Relaxed structures from a DFT study of these cases:
- the reaction Hf(HCOO)3* + F* + HCOOH(g) → Hf(HCOO)4* + HF(g) at a top Hf atom (originally bonded to already come out onto the surface, 6.3 Å from its site, and has 6 F) on fluorinated monoclinic HfO2(-111), with 18.3 F per nm²
- the reaction Hf(HCOO)4* → Hf vacancy + Hf(HCOO)4(g) at a top Hf atom (originally bonded to already come out onto the surface, 6.3 Å from its site, and has 6 F) on fluorinated monoclinic HfO2(-111), with 18.3 F per nm²
- the reaction Hf* + 4 F* → Hf vacancy + HfF4(g) at a top Hf atom (originally bonded to already come out onto the surface, 6.3 Å from its site, and has 6 F) on fluorinated monoclinic HfO2(-111), with 18.3 F per nm²
- the reaction Hf* + 4 F* + 4 HCOOH(g) → Hf vacancy + Hf(HCOO)4(g) + 4 HF(g) at a top Hf atom (originally bonded to already come out onto the surface, 6.3 Å from its site, and has 6 F) on fluorinated monoclinic HfO2(-111), with 18.3 F per nm²
- a top Hf atom (originally bonded to already come out onto the surface, 6.3 Å from its site, and has 6 F) carrying 3 HCOO (the surface has 3 F fewer) on fluorinated monoclinic HfO2(-111), with 18.3 F per nm²
- a top Hf atom (originally bonded to already come out onto the surface, 6.3 Å from its site, and has 6 F) carrying 4 HCOO (the surface has 4 F fewer) on fluorinated monoclinic HfO2(-111), with 18.3 F per nm²

They can include metastable forms and reference structures, such as a clean host or a free molecule. Learned potentials proposed many of the starting structures, and made any amorphous part.

A slab (C4F44H4Hf36O56), relaxed in r2SCAN+rVV10 with the first 48 atoms held:
144
Lattice="11.8704 0 0 -4.9449 11.0328 0 0 0 30" pbc="T T F"
F 9.338 1.95 6.002
F 3.736 5.632 6
F -1.868 9.308 6
F 6.496 1.331 6.55
F 0.893 5.012 6.549
F 7.156 8.689 6.55
F 2.478 2.904 6.79
F 8.741 6.584 6.793
F 3.136 10.257 6.793
F -0.059 2.375 6.91
F 6.208 6.051 6.912
F 0.603 9.726 6.913
F 7.902 3.656 7.112
F 2.297 7.333 7.113
F -3.308 11.009 7.113
F 10.588 0.273 7.436
F 4.982 3.952 7.436
F -0.624 7.63 7.437
O 4.238 0.622 7.831
Hf 9.644 2.478 7.787
O -1.368 4.301 7.831
Hf 4.039 6.155 7.787
O 4.898 7.978 7.832
Hf -1.566 9.832 7.787
Hf 6.326 0.195 8.047
Hf 0.721 3.875 8.045
Hf 6.986 7.552 8.046
Hf 3.796 2.488 8.232
Hf -1.809 6.166 8.234
Hf 4.457 9.844 8.233
F 8.348 0.873 8.5
F 2.743 4.551 8.499
F -2.862 8.229 8.502
Hf 0.484 0.349 8.714
Hf 6.749 4.027 8.713
Hf 1.143 7.705 8.713
F 1.806 2.053 8.871
O 5.873 2.157 8.941
F 8.072 5.729 8.873
O 0.267 5.835 8.941
F 2.467 9.407 8.875
O 6.533 9.512 8.942
O -0.677 2.062 9.205
O 5.588 5.74 9.205
O -0.017 9.419 9.206
O 8.494 3.226 9.455
O 2.889 6.904 9.455
O -2.716 10.583 9.456
O 3.787 2.918 10.175
O -1.797 6.547 10.175
O 4.479 10.261 10.169
O 6.568 0.198 10.466
O 0.975 3.848 10.492
O 7.282 7.571 10.495
O 0.228 0.24 10.799
O 6.467 3.945 10.817
O 0.875 7.618 10.816
Hf 5.444 1.989 11.098
Hf -0.082 5.626 11.087
Hf 6.162 9.338 11.129
O 4.878 7.783 11.245
O 4.181 0.424 11.288
Hf -0.343 2.242 11.312
Hf 5.989 6.002 11.305
Hf 0.371 9.673 11.323
O -1.358 4.051 11.441
O 9.556 1.692 11.466
Hf 8.511 3.51 11.501
O 4.046 5.363 11.539
Hf 2.936 7.15 11.493
Hf -2.685 10.825 11.526
O -1.573 9.05 11.563
Hf 8.339 0.107 11.667
Hf 2.741 3.813 11.741
Hf -2.852 7.462 11.718
O 8.053 5.546 11.991
O 2.444 9.219 11.993
O 1.715 1.891 12.056
O 7.171 1.909 12.28
O 1.667 5.593 12.301
O -3.952 9.276 12.378
O -1.135 6.533 12.593
O 5.143 10.266 12.649
O 4.378 2.859 12.686
O 6.071 6.332 13.338
O -0.469 1.594 13.367
O 0.506 10.08 13.365
O 3.318 7.389 13.547
O 8.585 3.63 13.568
O 2.584 0.005 13.681
O 8.054 0.093 13.813
O 2.288 3.622 13.9
O -3.157 7.234 13.853
F 0.856 7.504 13.908
Hf 1.391 1.717 14.116
F 6.21 3.807 14.135
Hf 2.25 9.148 14.091
F 0.048 4.963 14.247
Hf 7.742 5.405 14.155
Hf 7.563 2.051 14.39
Hf 10.2 0.145 14.502
F 5.454 1.424 14.509
Hf -1.11 6.779 14.55
F 6.38 8.64 14.521
Hf 4.253 3.348 14.685
Hf 1.959 5.713 14.702
Hf -3.414 9.149 14.698
O -1.36 8.733 14.834
O 4.023 5.297 14.853
F -4.557 10.904 14.855
Hf 4.92 7.151 14.962
F 4.105 9.283 15.058
Hf -0.658 10.66 15.094
O 9.339 1.702 15.316
F 3.134 1.76 15.423
F -2.396 5.483 15.43
F 6.596 5.983 15.712
F 1.145 9.63 15.713
F 2.643 7.368 15.779
O 0.409 2.317 15.872
F 7.807 3.605 15.937
F 0.26 6.518 16.025
F -2.507 10.443 16.096
F 7.172 1.201 16.263
F 2.045 4.623 16.301
F 8.17 8.181 16.311
O 5.603 10.567 16.525
C -0.279 3.067 16.618
O 5.156 3.201 16.553
H -0.027 4.13 16.655
F 4.697 0.28 16.848
F 5.009 7.539 16.83
O 10.661 2.648 17.343
Hf 8.575 2.317 17.401
C 4.96 10.529 17.603
C 5.421 2.812 17.732
O 9.063 0.354 17.976
O 6.563 2.626 18.198
O 8.71 4.332 18.318
H 5.155 9.684 18.271
H 4.571 2.654 18.405
C 8.929 3.808 19.443
O 8.966 2.544 19.537
H 9.089 4.432 20.329

A slab (C4F44H4Hf36O56), relaxed in r2SCAN+rVV10 with the first 48 atoms held:
144
Lattice="11.8704 0 0 -4.9449 11.0328 0 0 0 30" pbc="T T F"
F 9.338 1.95 6.002
F 3.736 5.632 6
F -1.868 9.308 6
F 6.496 1.331 6.55
F 0.893 5.012 6.549
F 7.156 8.689 6.55
F 2.478 2.904 6.79
F 8.741 6.584 6.793
F 3.136 10.257 6.793
F -0.059 2.375 6.91
F 6.208 6.051 6.912
F 0.603 9.726 6.913
F 7.902 3.656 7.112
F 2.297 7.333 7.113
F -3.308 11.009 7.113
F 10.588 0.273 7.436
F 4.982 3.952 7.436
F -0.624 7.63 7.437
O 4.238 0.622 7.831
Hf 9.644 2.478 7.787
O -1.368 4.301 7.831
Hf 4.039 6.155 7.787
O 4.898 7.978 7.832
Hf -1.566 9.832 7.787
Hf 6.326 0.195 8.047
Hf 0.721 3.875 8.045
Hf 6.986 7.552 8.046
Hf 3.796 2.488 8.232
Hf -1.809 6.166 8.234
Hf 4.457 9.844 8.233
F 8.348 0.873 8.5
F 2.743 4.551 8.499
F -2.862 8.229 8.502
Hf 0.484 0.349 8.714
Hf 6.749 4.027 8.713
Hf 1.143 7.705 8.713
F 1.806 2.053 8.871
O 5.873 2.157 8.941
F 8.072 5.729 8.873
O 0.267 5.835 8.941
F 2.467 9.407 8.875
O 6.533 9.512 8.942
O -0.677 2.062 9.205
O 5.588 5.74 9.205
O -0.017 9.419 9.206
O 8.494 3.226 9.455
O 2.889 6.904 9.455
O -2.716 10.583 9.456
O 3.79 2.929 10.174
O -1.801 6.538 10.179
O 4.48 10.273 10.159
O 6.563 0.213 10.463
O 0.977 3.847 10.492
O 7.291 7.562 10.49
O 0.227 0.236 10.793
O 6.469 3.947 10.819
O 0.87 7.615 10.817
Hf 5.447 1.998 11.112
Hf -0.076 5.622 11.089
Hf 6.166 9.319 11.09
O 4.877 7.776 11.202
O 4.174 0.424 11.27
Hf -0.341 2.24 11.304
Hf 5.985 5.998 11.316
Hf 0.361 9.678 11.316
O 9.565 1.689 11.466
Hf 8.508 3.502 11.52
O -1.352 4.045 11.456
Hf 2.933 7.156 11.496
Hf -2.688 10.832 11.517
O 4.052 5.365 11.564
O -1.584 9.05 11.571
Hf 8.315 0.129 11.653
Hf -2.852 7.453 11.718
Hf 2.744 3.807 11.751
O 8.047 5.533 12.019
O 2.426 9.24 11.962
O 1.711 1.894 12.057
O 7.183 1.928 12.304
O 1.672 5.594 12.307
O -3.967 9.278 12.377
O -1.133 6.536 12.591
O 5.112 10.224 12.603
O 4.366 2.823 12.677
O 6.083 6.397 13.347
O -0.451 1.495 13.356
O 0.506 10.111 13.354
O 3.358 7.483 13.515
O 8.645 3.622 13.606
O -2.388 11.021 13.672
O 8.079 0.109 13.802
O 2.273 3.616 13.921
O -3.153 7.254 13.86
F 0.882 7.507 13.902
F 6.22 3.838 14.038
Hf 1.404 1.712 14.127
Hf 2.256 9.184 14.063
Hf 7.737 5.412 14.181
F 0.024 4.966 14.261
Hf 5.335 11.027 14.411
Hf 7.644 2.075 14.486
Hf -1.089 6.804 14.541
F 6.321 8.803 14.497
F 5.562 1.44 14.559
Hf -3.369 9.187 14.636
Hf 4.29 3.375 14.688
Hf 1.935 5.681 14.74
O 4.001 5.332 14.802
O -1.343 8.757 14.825
Hf 4.89 7.181 14.957
F -4.511 10.93 14.968
F 4.071 9.318 15.104
Hf -0.619 10.695 15.116
O 9.423 1.543 15.369
F 3.21 1.713 15.366
F -2.394 5.584 15.487
F 6.595 6.101 15.714
F 1.141 9.6 15.691
F 2.695 7.323 15.776
O 0.463 2.28 15.907
O 7.748 3.812 15.9
F 0.279 6.547 16.023
F -2.454 10.455 16.101
F 2.018 4.606 16.332
F 8.077 8.315 16.294
F 7.26 1.311 16.4
F 5.091 3.306 16.428
O 5.555 10.65 16.597
F 5.059 7.653 16.812
F 4.767 0.228 16.879
C 0.119 2.622 17.072
C 7.969 4 17.135
Hf 9.111 1.156 17.438
H 0.768 3.323 17.605
H 7.688 4.972 17.551
O -0.912 2.217 17.656
O 3.1 10.267 17.672
H 6.595 9.377 17.838
C 5.922 10.233 17.765
O 8.505 3.158 17.878
C 2.497 10.732 18.678
O 5.475 10.854 18.743
O 7.752 0.859 19.098
H 1.718 10.152 19.181

A slab (C4F44H4Hf36O56), relaxed in r2SCAN+rVV10 with the first 48 atoms held:
144
Lattice="11.8704 0 0 -4.9449 11.0328 0 0 0 30" pbc="T T F"
F 9.338 1.95 6.002
F 3.736 5.632 6
F -1.868 9.308 6
F 6.496 1.331 6.55
F 0.893 5.012 6.549
F 7.156 8.689 6.55
F 2.478 2.904 6.79
F 8.741 6.584 6.793
F 3.136 10.257 6.793
F -0.059 2.375 6.91
F 6.208 6.051 6.912
F 0.603 9.726 6.913
F 7.902 3.656 7.112
F 2.297 7.333 7.113
F -3.308 11.009 7.113
F 10.588 0.273 7.436
F 4.982 3.952 7.436
F -0.624 7.63 7.437
O 4.238 0.622 7.831
Hf 9.644 2.478 7.787
O -1.368 4.301 7.831
Hf 4.039 6.155 7.787
O 4.898 7.978 7.832
Hf -1.566 9.832 7.787
Hf 6.326 0.195 8.047
Hf 0.721 3.875 8.045
Hf 6.986 7.552 8.046
Hf 3.796 2.488 8.232
Hf -1.809 6.166 8.234
Hf 4.457 9.844 8.233
F 8.348 0.873 8.5
F 2.743 4.551 8.499
F -2.862 8.229 8.502
Hf 0.484 0.349 8.714
Hf 6.749 4.027 8.713
Hf 1.143 7.705 8.713
F 1.806 2.053 8.871
O 5.873 2.157 8.941
F 8.072 5.729 8.873
O 0.267 5.835 8.941
F 2.467 9.407 8.875
O 6.533 9.512 8.942
O -0.677 2.062 9.205
O 5.588 5.74 9.205
O -0.017 9.419 9.206
O 8.494 3.226 9.455
O 2.889 6.904 9.455
O -2.716 10.583 9.456
O 3.791 2.919 10.175
O -1.794 6.547 10.169
O 4.47 10.266 10.172
O 6.584 0.199 10.478
O 0.976 3.865 10.497
O 7.266 7.562 10.476
O 0.219 0.236 10.798
O 6.466 3.939 10.819
O 0.89 7.619 10.824
Hf 5.452 1.989 11.113
Hf -0.088 5.629 11.087
Hf 6.162 9.342 11.123
O 4.193 0.416 11.273
Hf -0.333 2.255 11.306
Hf 5.977 5.998 11.298
O 4.875 7.786 11.266
Hf 0.382 9.675 11.332
O -1.368 4.06 11.436
O 9.557 1.698 11.471
Hf 8.501 3.501 11.513
O 4.026 5.363 11.517
Hf 2.94 7.155 11.495
Hf -2.676 10.813 11.509
O -1.559 9.041 11.552
Hf 8.339 0.121 11.684
Hf 2.747 3.795 11.744
Hf -2.858 7.464 11.697
O 1.727 1.875 11.997
O 8.033 5.552 11.985
O 2.47 9.231 12.026
O 7.168 1.909 12.323
O 1.666 5.588 12.342
O -3.946 9.244 12.344
O -1.142 6.551 12.576
O 4.376 2.862 12.682
O 5.152 10.285 12.651
O 5.992 6.251 13.344
O -0.469 1.679 13.355
O 0.537 10.084 13.372
O 8.555 3.647 13.586
O 3.296 7.36 13.562
O -2.308 11.017 13.631
O -3.167 7.208 13.839
O 8.114 0.157 13.888
O 2.252 3.599 13.93
F 0.848 7.519 13.866
Hf 1.444 1.66 14.086
Hf 7.692 5.413 14.136
Hf 2.275 9.148 14.121
F 6.208 3.785 14.192
F 0.001 4.98 14.201
Hf 10.218 0.262 14.442
F 5.47 1.4 14.492
Hf 7.561 2.083 14.503
Hf -1.134 6.774 14.531
F -4.596 10.773 14.51
Hf 1.905 5.723 14.618
F 6.397 8.495 14.555
Hf 4.252 3.336 14.715
Hf -3.439 9.088 14.707
O -1.379 8.73 14.825
O 3.897 5.278 14.96
Hf 4.872 7.119 15.022
F 4.144 9.272 15.061
Hf -0.675 10.649 15.069
F 3.188 1.695 15.382
O 9.451 1.878 15.351
F -2.414 5.454 15.41
F 6.561 5.967 15.72
F 1.128 9.585 15.711
F 0.593 1.889 15.822
F 2.607 7.357 15.773
F 7.836 3.627 16.009
F 0.26 6.595 15.977
F -2.637 10.465 16.029
O 7.079 1.08 16.331
F 8.219 8.11 16.329
O 1.68 4.505 16.397
O 5.734 10.695 16.424
F 5.059 3.183 16.454
O -0.481 4.062 16.771
F 4.582 0.1 16.891
F 4.954 7.496 16.881
Hf 9.585 3.075 17.097
C 0.748 3.995 17.064
C 10.956 0.231 17.513
C 7.178 1.281 17.563
O 10.693 1.415 17.823
H 1.028 3.461 17.98
O 8.88 4.906 18.017
O 8.068 1.996 18.103
H 6.45 0.786 18.211
H 6.529 10.652 18.261
C 9.436 4.633 19.127
O 10.095 3.567 19.231
H 9.335 5.324 19.972

A slab (C4F44H4Hf36O56), relaxed in r2SCAN+rVV10 with the first 48 atoms held:
144
Lattice="11.8704 0 0 -4.9449 11.0328 0 0 0 30" pbc="T T F"
F 9.338 1.95 6.002
F 3.736 5.632 6
F -1.868 9.308 6
F 6.496 1.331 6.55
F 0.893 5.012 6.549
F 7.156 8.689 6.55
F 2.478 2.904 6.79
F 8.741 6.584 6.793
F 3.136 10.257 6.793
F -0.059 2.375 6.91
F 6.208 6.051 6.912
F 0.603 9.726 6.913
F 7.902 3.656 7.112
F 2.297 7.333 7.113
F -3.308 11.009 7.113
F 10.588 0.273 7.436
F 4.982 3.952 7.436
F -0.624 7.63 7.437
O 4.238 0.622 7.831
Hf 9.644 2.478 7.787
O -1.368 4.301 7.831
Hf 4.039 6.155 7.787
O 4.898 7.978 7.832
Hf -1.566 9.832 7.787
Hf 6.326 0.195 8.047
Hf 0.721 3.875 8.045
Hf 6.986 7.552 8.046
Hf 3.796 2.488 8.232
Hf -1.809 6.166 8.234
Hf 4.457 9.844 8.233
F 8.348 0.873 8.5
F 2.743 4.551 8.499
F -2.862 8.229 8.502
Hf 0.484 0.349 8.714
Hf 6.749 4.027 8.713
Hf 1.143 7.705 8.713
F 1.806 2.053 8.871
O 5.873 2.157 8.941
F 8.072 5.729 8.873
O 0.267 5.835 8.941
F 2.467 9.407 8.875
O 6.533 9.512 8.942
O -0.677 2.062 9.205
O 5.588 5.74 9.205
O -0.017 9.419 9.206
O 8.494 3.226 9.455
O 2.889 6.904 9.455
O -2.716 10.583 9.456
O 3.792 2.921 10.176
O -1.795 6.545 10.173
O 4.472 10.27 10.171
O 6.578 0.206 10.472
O 0.976 3.852 10.5
O 7.278 7.566 10.485
O 0.222 0.239 10.797
O 6.468 3.941 10.819
O 0.883 7.621 10.82
Hf 5.449 1.99 11.11
Hf -0.08 5.627 11.091
Hf 6.157 9.339 11.123
O 4.877 7.785 11.242
O 4.185 0.418 11.272
Hf -0.339 2.25 11.306
Hf 5.988 6.001 11.302
Hf 0.376 9.675 11.322
O -1.363 4.054 11.442
O 9.557 1.697 11.469
Hf 8.504 3.505 11.51
O 4.043 5.363 11.537
Hf 2.937 7.153 11.498
Hf -2.681 10.812 11.504
O -1.567 9.041 11.555
Hf 8.334 0.122 11.679
Hf 2.749 3.807 11.748
Hf -2.853 7.457 11.709
O 1.729 1.876 12.02
O 8.05 5.542 11.993
O 2.451 9.239 12.003
O 7.167 1.912 12.321
O 1.67 5.593 12.314
O -3.956 9.262 12.359
O -1.133 6.536 12.59
O 4.384 2.838 12.69
O 5.139 10.282 12.651
O 6.053 6.316 13.335
O -0.464 1.631 13.364
O 0.513 10.091 13.363
O 3.327 7.416 13.537
O 8.567 3.629 13.588
O -2.354 11.003 13.637
O -3.159 7.229 13.841
O 8.078 0.146 13.87
O 2.266 3.6 13.907
F 0.856 7.521 13.895
Hf 1.431 1.678 14.072
Hf 2.263 9.153 14.1
F 6.209 3.807 14.166
Hf 7.725 5.418 14.157
F 0.027 4.966 14.251
Hf 10.201 0.197 14.472
Hf 7.572 2.084 14.477
Hf -1.114 6.775 14.549
F 6.377 8.61 14.504
F 5.541 1.404 14.601
Hf 4.252 3.371 14.7
Hf 1.929 5.718 14.7
Hf -3.432 9.129 14.678
F -4.575 10.877 14.743
O 3.974 5.321 14.844
O -1.368 8.734 14.832
Hf 4.903 7.159 14.972
F 4.12 9.306 15.056
Hf -0.679 10.65 15.061
F 3.222 1.68 15.336
O 9.391 1.778 15.366
F -2.404 5.491 15.422
F 6.575 6.003 15.71
F 1.173 9.682 15.707
F 2.624 7.402 15.758
O 0.639 2.155 15.918
F 7.811 3.695 15.972
F 0.26 6.555 16.014
F -2.584 10.459 16.043
F 1.968 4.626 16.3
F 8.162 8.167 16.298
F 5.018 3.241 16.47
O 5.658 10.61 16.478
O 7.253 1.372 16.627
F 4.987 7.568 16.833
F 4.58 0.091 16.892
C 0.339 2.804 16.95
O -0.804 3.264 17.158
Hf 9.059 2.693 17.337
C 5.244 10.788 17.646
C 6.631 1.708 17.713
H 1.109 2.953 17.712
H 5.643 1.306 17.915
O 9.66 0.813 18.079
O 8.934 4.703 18.115
H 5.372 9.958 18.351
O 7.236 2.451 18.512
C 9.35 4.344 19.262
O 9.652 3.139 19.451
H 9.44 5.085 20.065

A slab (C4F44H4Hf36O56), relaxed in r2SCAN+rVV10 with the first 48 atoms held:
144
Lattice="11.8704 0 0 -4.9449 11.0328 0 0 0 30" pbc="T T F"
F 9.338 1.95 6.002
F 3.736 5.632 6
F -1.868 9.308 6
F 6.496 1.331 6.55
F 0.893 5.012 6.549
F 7.156 8.689 6.55
F 2.478 2.904 6.79
F 8.741 6.584 6.793
F 3.136 10.257 6.793
F -0.059 2.375 6.91
F 6.208 6.051 6.912
F 0.603 9.726 6.913
F 7.902 3.656 7.112
F 2.297 7.333 7.113
F -3.308 11.009 7.113
F 10.588 0.273 7.436
F 4.982 3.952 7.436
F -0.624 7.63 7.437
O 4.238 0.622 7.831
Hf 9.644 2.478 7.787
O -1.368 4.301 7.831
Hf 4.039 6.155 7.787
O 4.898 7.978 7.832
Hf -1.566 9.832 7.787
Hf 6.326 0.195 8.047
Hf 0.721 3.875 8.045
Hf 6.986 7.552 8.046
Hf 3.796 2.488 8.232
Hf -1.809 6.166 8.234
Hf 4.457 9.844 8.233
F 8.348 0.873 8.5
F 2.743 4.551 8.499
F -2.862 8.229 8.502
Hf 0.484 0.349 8.714
Hf 6.749 4.027 8.713
Hf 1.143 7.705 8.713
F 1.806 2.053 8.871
O 5.873 2.157 8.941
F 8.072 5.729 8.873
O 0.267 5.835 8.941
F 2.467 9.407 8.875
O 6.533 9.512 8.942
O -0.677 2.062 9.205
O 5.588 5.74 9.205
O -0.017 9.419 9.206
O 8.494 3.226 9.455
O 2.889 6.904 9.455
O -2.716 10.583 9.456
O 3.792 2.918 10.186
O -1.797 6.574 10.168
O 4.478 10.286 10.166
O 6.594 0.221 10.476
O 0.994 3.845 10.487
O 7.273 7.551 10.48
O 0.209 0.257 10.802
O 6.478 3.934 10.82
O 0.873 7.622 10.811
Hf 5.472 1.993 11.096
Hf -0.08 5.648 11.089
Hf 6.157 9.313 11.084
O 4.874 7.765 11.206
O 4.194 0.425 11.251
Hf -0.282 2.298 11.251
O -1.372 4.081 11.326
Hf 5.977 5.986 11.314
Hf 0.358 9.677 11.284
Hf 8.539 3.506 11.525
Hf 2.93 7.134 11.514
Hf -2.69 10.846 11.505
O 9.639 1.691 11.577
O 4.043 5.346 11.575
O -1.58 9.049 11.555
Hf 8.351 0.127 11.699
Hf -2.864 7.469 11.719
Hf 2.729 3.791 11.794
O 8.029 5.533 12.023
O 2.401 9.24 11.977
O 1.726 1.838 12.065
O 7.211 1.909 12.336
O 1.659 5.586 12.267
O -3.977 9.272 12.32
O -1.152 6.549 12.598
O 5.101 10.19 12.631
O 4.418 2.825 12.688
F -0.275 2.447 13.352
O 6.013 6.306 13.37
O 0.438 10.026 13.36
O 3.426 7.541 13.531
O 8.715 3.63 13.6
O -2.257 10.966 13.61
O -3.2 7.321 13.845
O 8.051 0.038 13.859
O 2.319 3.622 13.958
F 0.864 7.451 13.981
Hf 2.208 9.129 14.061
Hf 7.689 5.352 14.159
O 0.199 0.007 14.312
Hf 1.436 1.639 14.258
F -0.049 4.977 14.289
O 6.365 3.738 14.374
Hf 7.661 2.112 14.481
Hf -1.166 6.851 14.546
F 6.166 8.711 14.529
F 5.632 1.311 14.638
Hf 4.44 3.348 14.641
Hf -3.538 9.298 14.584
Hf 5.186 10.707 14.567
F 9.694 1.608 14.944
O 3.944 5.242 14.964
Hf 1.814 5.485 14.971
Hf 4.832 7.039 15.005
O -1.446 8.79 14.975
Hf -0.7 10.649 14.975
F 3.339 1.69 15.298
F 3.902 9.239 15.348
F -2.469 5.612 15.457
F 1.113 9.616 15.709
F 6.623 6.049 15.757
F 2.612 7.194 15.804
F 0.671 2.243 15.893
F -2.718 10.707 15.939
F 0.134 6.513 16.102
O 8.16 3.489 16.175
F 7.533 0.953 16.327
F 7.95 8.471 16.271
F 1.874 4.53 16.588
O 5.651 10.581 16.64
O 4.981 3.137 16.687
F 4.967 7.513 16.875
O 4.594 0.056 17.044
C 8.988 3.452 17.116
H 9.713 4.265 17.211
C 5.242 10.178 17.745
C 5.339 3.239 17.872
O 9.03 2.543 17.993
C 0.129 10.383 17.956
H -0.372 9.45 18.242
H 5.827 9.427 18.283
O 4.184 10.603 18.298
Hf 7.675 1.024 18.45
O 6.227 2.527 18.415
H 4.852 3.993 18.503
O 1.173 10.681 18.598
F 7.932 1.205 20.313

A slab (C4F44H4Hf36O56), relaxed in r2SCAN+rVV10 with the first 48 atoms held:
144
Lattice="11.8704 0 0 -4.9449 11.0328 0 0 0 30" pbc="T T F"
F 9.338 1.95 6.002
F 3.736 5.632 6
F -1.868 9.308 6
F 6.496 1.331 6.55
F 0.893 5.012 6.549
F 7.156 8.689 6.55
F 2.478 2.904 6.79
F 8.741 6.584 6.793
F 3.136 10.257 6.793
F -0.059 2.375 6.91
F 6.208 6.051 6.912
F 0.603 9.726 6.913
F 7.902 3.656 7.112
F 2.297 7.333 7.113
F -3.308 11.009 7.113
F 10.588 0.273 7.436
F 4.982 3.952 7.436
F -0.624 7.63 7.437
O 4.238 0.622 7.831
Hf 9.644 2.478 7.787
O -1.368 4.301 7.831
Hf 4.039 6.155 7.787
O 4.898 7.978 7.832
Hf -1.566 9.832 7.787
Hf 6.326 0.195 8.047
Hf 0.721 3.875 8.045
Hf 6.986 7.552 8.046
Hf 3.796 2.488 8.232
Hf -1.809 6.166 8.234
Hf 4.457 9.844 8.233
F 8.348 0.873 8.5
F 2.743 4.551 8.499
F -2.862 8.229 8.502
Hf 0.484 0.349 8.714
Hf 6.749 4.027 8.713
Hf 1.143 7.705 8.713
F 1.806 2.053 8.871
O 5.873 2.157 8.941
F 8.072 5.729 8.873
O 0.267 5.835 8.941
F 2.467 9.407 8.875
O 6.533 9.512 8.942
O -0.677 2.062 9.205
O 5.588 5.74 9.205
O -0.017 9.419 9.206
O 8.494 3.226 9.455
O 2.889 6.904 9.455
O -2.716 10.583 9.456
O 3.792 2.918 10.186
O -1.797 6.574 10.168
O 4.478 10.286 10.165
O 6.594 0.221 10.476
O 0.996 3.847 10.489
O 7.273 7.551 10.481
O 0.208 0.257 10.802
O 6.478 3.935 10.82
O 0.873 7.621 10.811
Hf 5.472 1.993 11.096
Hf -0.08 5.648 11.09
Hf 6.157 9.313 11.084
O 4.194 0.425 11.25
O 4.874 7.765 11.205
Hf -0.282 2.298 11.251
O -1.371 4.082 11.324
Hf 5.976 5.985 11.315
Hf 0.358 9.677 11.284
Hf 8.538 3.507 11.525
Hf 2.931 7.135 11.514
Hf -2.69 10.846 11.504
O 9.639 1.692 11.578
O 4.042 5.346 11.575
O -1.58 9.048 11.555
Hf 8.351 0.128 11.698
Hf -2.864 7.469 11.719
Hf 2.729 3.79 11.795
O 8.03 5.533 12.022
O 2.401 9.24 11.976
O 1.725 1.837 12.064
O 7.211 1.91 12.335
O 1.659 5.586 12.275
O -3.978 9.272 12.321
O -1.152 6.548 12.599
O 5.099 10.189 12.631
O 4.417 2.823 12.688
F -0.274 2.449 13.351
O 6.013 6.307 13.369
O 0.438 10.029 13.359
O 3.428 7.545 13.529
O 8.715 3.631 13.6
O -2.258 10.966 13.609
O -3.201 7.32 13.845
O 8.051 0.039 13.858
O 2.319 3.618 13.957
F 0.863 7.454 13.979
Hf 2.208 9.13 14.059
Hf 7.688 5.352 14.159
O 0.198 0.007 14.311
Hf 1.436 1.638 14.257
F -0.051 4.977 14.292
O 6.365 3.738 14.373
Hf 7.661 2.113 14.481
Hf -1.165 6.85 14.547
F 6.164 8.712 14.529
F 5.633 1.312 14.642
Hf 4.44 3.348 14.641
Hf -3.538 9.297 14.584
Hf 5.186 10.707 14.567
F 9.695 1.609 14.943
O 3.944 5.242 14.955
Hf 1.815 5.485 14.963
Hf 4.831 7.04 15.005
O -1.447 8.79 14.974
Hf -0.701 10.649 14.974
F 3.34 1.687 15.298
F 3.899 9.242 15.35
F -2.47 5.612 15.458
F 1.111 9.614 15.708
F 6.621 6.05 15.756
F 2.614 7.191 15.8
F 0.674 2.238 15.895
F -2.719 10.706 15.939
F 0.134 6.516 16.101
O 8.155 3.487 16.175
F 7.538 0.949 16.326
F 7.948 8.473 16.271
F 1.874 4.533 16.581
O 5.651 10.583 16.639
O 4.97 3.146 16.689
F 4.966 7.515 16.875
O 4.593 0.052 17.045
C 8.975 3.455 17.124
H 9.697 4.27 17.223
C 5.245 10.179 17.746
C 5.309 3.212 17.882
C 0.132 10.369 17.948
O 9.014 2.547 18.002
H -0.367 9.43 18.222
H 5.833 9.432 18.283
O 4.186 10.602 18.299
Hf 7.669 1.015 18.449
O 6.206 2.501 18.412
H 4.795 3.93 18.533
O 1.177 10.662 18.59
F 7.923 1.196 20.313
